Relaxed surfaces of BiNbO4 (Pnna)

Miller indices refer to the conventional cell with roughly a = 5.7 Å, b = 11.7 Å, c = 5.0 Å. A slab's termination, or an adsorbate's site, needn't be the most stable one. Unless it was free, the lattice is the bulk crystal's, which may come from another functional.

A (010) slab with CO added as an adsorbate (8 Bi, 1 C, 8 Nb and 33 O atoms), relaxed in r2SCAN with the first 26 atoms held:
50
Lattice="5.0156 5.7101 0 -5.0156 5.7101 0 0 0 26.508" pbc="T T F"
Bi -1.53 3.994 6.813
Bi 3.486 3.994 6.813
O -0.695 5.944 7.238
O 4.321 5.944 7.238
O 0.347 3.319 7.357
O 0.347 9.03 7.357
O -2.271 7.98 8.326
O 2.744 7.98 8.326
O -2.571 4.846 8.485
O 2.445 4.846 8.485
Nb -1.255 6.52 8.934
Nb 3.76 6.52 8.934
Nb 1.086 3.556 9.124
Nb 1.086 9.266 9.124
O 0.188 1.842 9.674
O -0.109 4.801 9.713
O 0.188 7.552 9.674
O -0.109 10.511 9.713
O -2.11 6.187 10.754
O 2.905 6.187 10.754
O 2.004 3.334 10.899
O 2.004 9.045 10.899
Bi -1.454 4.305 12.015
Bi 3.561 4.305 12.015
Bi -3.561 7.115 11.993
Bi 1.454 7.115 11.993
O -2.011 2.378 13.112
O -2.004 8.086 13.108
O -2.901 5.236 13.257
O 2.11 5.232 13.253
O 0.101 0.897 14.29
O -0.183 3.858 14.323
O 0.105 6.612 14.292
O -0.176 9.568 14.329
Nb -1.088 2.145 14.886
Nb -1.085 7.862 14.881
Nb -3.757 4.899 15.077
Nb 1.253 4.891 15.064
O -2.445 6.575 15.526
O 2.562 6.572 15.524
O -2.738 3.446 15.696
O 2.28 3.445 15.671
O -0.343 2.389 16.638
O -0.348 8.099 16.65
O -4.322 5.475 16.771
O 0.685 5.461 16.768
Bi -3.479 7.423 17.204
Bi 1.522 7.412 17.197
C -1.504 5.098 18.636
O -1.19 4.105 19.067

A (010) slab with CO added as an adsorbate (8 Bi, 1 C, 8 Nb and 33 O atoms), relaxed in r2SCAN with the first 26 atoms held:
50
Lattice="5.0156 5.7101 0 -5.0156 5.7101 0 0 0 26.508" pbc="T T F"
Bi -1.53 3.994 6.813
Bi 3.486 3.994 6.813
O -0.695 5.944 7.238
O 4.321 5.944 7.238
O 0.347 3.319 7.357
O 0.347 9.03 7.357
O -2.271 7.98 8.326
O 2.744 7.98 8.326
O -2.571 4.846 8.485
O 2.445 4.846 8.485
Nb -1.255 6.52 8.934
Nb 3.76 6.52 8.934
Nb 1.086 3.556 9.124
Nb 1.086 9.266 9.124
O 0.188 1.842 9.674
O -0.109 4.801 9.713
O 0.188 7.552 9.674
O -0.109 10.511 9.713
O -2.11 6.187 10.754
O 2.905 6.187 10.754
O 2.004 3.334 10.899
O 2.004 9.045 10.899
Bi -1.454 4.305 12.015
Bi 3.561 4.305 12.015
Bi -3.561 7.115 11.993
Bi 1.454 7.115 11.993
O -2.003 2.334 13.098
O -1.999 8.075 13.095
O 2.086 5.246 13.215
O -2.915 5.257 13.216
O 0.04 9.246 14.241
O -0.156 0.588 14.285
O 0.052 3.497 14.318
O -0.126 6.315 14.273
Nb -1.146 2.005 14.895
Nb -1.106 7.73 14.918
Nb -3.76 4.787 14.991
Nb 1.299 4.803 14.973
O -2.477 3.584 15.489
O 2.581 3.667 15.523
O -2.691 6.69 15.533
O 2.289 6.627 15.66
O -0.312 7.864 16.633
O -0.425 2.084 16.686
O 0.461 4.903 16.797
O -4.333 5.154 16.793
Bi -3.664 7.039 17.374
Bi 1.595 7.598 17.45
C 0.865 5.416 17.939
O 0.813 4.848 19.006

A (010) slab (8 Bi, 8 Nb and 32 O atoms), relaxed in r2SCAN with the first 26 atoms held:
48
Lattice="5.0156 5.7101 0 -5.0156 5.7101 0 0 0 26.508" pbc="T T F"
Bi -1.53 3.994 6.813
Bi 3.486 3.994 6.813
O -0.695 5.944 7.238
O 4.321 5.944 7.238
O 0.347 3.319 7.357
O 0.347 9.03 7.357
O -2.271 7.98 8.326
O 2.744 7.98 8.326
O -2.571 4.846 8.485
O 2.445 4.846 8.485
Nb -1.255 6.52 8.934
Nb 3.76 6.52 8.934
Nb 1.086 3.556 9.124
Nb 1.086 9.266 9.124
O 0.188 1.842 9.674
O -0.109 4.801 9.713
O 0.188 7.552 9.674
O -0.109 10.511 9.713
O -2.11 6.187 10.754
O 2.905 6.187 10.754
O 2.004 3.334 10.899
O 2.004 9.045 10.899
Bi -1.454 4.305 12.015
Bi 3.561 4.305 12.015
Bi -3.561 7.115 11.993
Bi 1.454 7.115 11.993
O -2.005 2.374 13.109
O -2.004 8.084 13.109
O -2.908 5.229 13.252
O 2.106 5.228 13.251
O 0.109 0.907 14.293
O -0.191 3.864 14.329
O 0.108 6.618 14.295
O -0.19 9.576 14.331
Nb -1.088 2.15 14.883
Nb -1.088 7.862 14.885
Nb -3.764 4.897 15.071
Nb 1.25 4.897 15.07
O -2.443 6.568 15.522
O 2.573 6.565 15.522
O -2.752 3.43 15.68
O 2.266 3.433 15.68
O -0.35 2.393 16.648
O -0.348 8.102 16.65
O -4.326 5.476 16.765
O 0.689 5.472 16.765
Bi -3.488 7.427 17.191
Bi 1.53 7.424 17.19

A (010) slab (8 Bi, 8 Nb and 32 O atoms), relaxed in HSE06+D4 with the first 26 atoms held:
48
Lattice="5.0156 5.7101 0 -5.0156 5.7101 0 0 0 26.508" pbc="T T F"
Bi -1.53 3.994 6.813
Bi 3.486 3.994 6.813
O -0.695 5.944 7.238
O 4.321 5.944 7.238
O 0.347 3.319 7.357
O 0.347 9.03 7.357
O -2.271 7.98 8.326
O 2.744 7.98 8.326
O -2.571 4.846 8.485
O 2.445 4.846 8.485
Nb -1.255 6.52 8.934
Nb 3.76 6.52 8.934
Nb 1.086 3.556 9.124
Nb 1.086 9.266 9.124
O 0.188 1.842 9.674
O -0.109 4.801 9.713
O 0.188 7.552 9.674
O -0.109 10.511 9.713
O -2.11 6.187 10.754
O 2.905 6.187 10.754
O 2.004 3.334 10.899
O 2.004 9.045 10.899
Bi -1.454 4.305 12.015
Bi 3.561 4.305 12.015
Bi -3.561 7.115 11.993
Bi 1.454 7.115 11.993
O -1.998 2.373 13.083
O -1.998 8.083 13.083
O -2.917 5.225 13.228
O 2.099 5.225 13.228
O 0.083 0.886 14.259
O -0.174 3.837 14.3
O 0.083 6.596 14.259
O -0.174 9.547 14.3
Nb -1.09 2.136 14.84
Nb -1.09 7.846 14.84
Nb -3.763 4.883 15.026
Nb 1.253 4.883 15.026
O -2.459 6.572 15.458
O 2.556 6.572 15.458
O -2.748 3.435 15.621
O 2.268 3.435 15.621
O -0.358 2.367 16.594
O -0.358 8.077 16.594
O -4.31 5.463 16.708
O 0.706 5.463 16.708
Bi -3.496 7.413 17.118
Bi 1.52 7.413 17.118

A (010) slab with CO added as an adsorbate (8 Bi, 1 C, 8 Nb and 33 O atoms), relaxed in HSE06+D4 with the first 26 atoms held:
50
Lattice="5.0156 5.7101 0 -5.0156 5.7101 0 0 0 26.508" pbc="T T F"
Bi -1.53 3.994 6.813
Bi 3.486 3.994 6.813
O -0.695 5.944 7.238
O 4.321 5.944 7.238
O 0.347 3.319 7.357
O 0.347 9.03 7.357
O -2.271 7.98 8.326
O 2.744 7.98 8.326
O -2.571 4.846 8.485
O 2.445 4.846 8.485
Nb -1.255 6.52 8.934
Nb 3.76 6.52 8.934
Nb 1.086 3.556 9.124
Nb 1.086 9.266 9.124
O 0.188 1.842 9.674
O -0.109 4.801 9.713
O 0.188 7.552 9.674
O -0.109 10.511 9.713
O -2.11 6.187 10.754
O 2.905 6.187 10.754
O 2.004 3.334 10.899
O 2.004 9.045 10.899
Bi -1.454 4.305 12.015
Bi 3.561 4.305 12.015
Bi -3.561 7.115 11.993
Bi 1.454 7.115 11.993
O -1.995 2.326 13.071
O -1.992 8.069 13.07
O -2.927 5.248 13.187
O 2.075 5.235 13.191
O -0.166 0.58 14.243
O -0.133 6.309 14.236
O 0.039 9.233 14.21
O 0.049 3.48 14.274
Nb -1.153 1.976 14.851
Nb -3.758 4.764 14.941
Nb 1.285 4.768 14.922
Nb -1.104 7.711 14.867
O -2.483 3.577 15.425
O 2.561 3.651 15.467
O -2.683 6.678 15.471
O 2.29 6.619 15.599
O -0.416 2.074 16.614
O -0.322 7.864 16.57
O 0.46 4.898 16.732
O -4.322 5.152 16.726
Bi -3.661 7.03 17.291
Bi 1.578 7.581 17.372
C 0.836 5.431 17.865
O 0.761 4.89 18.938
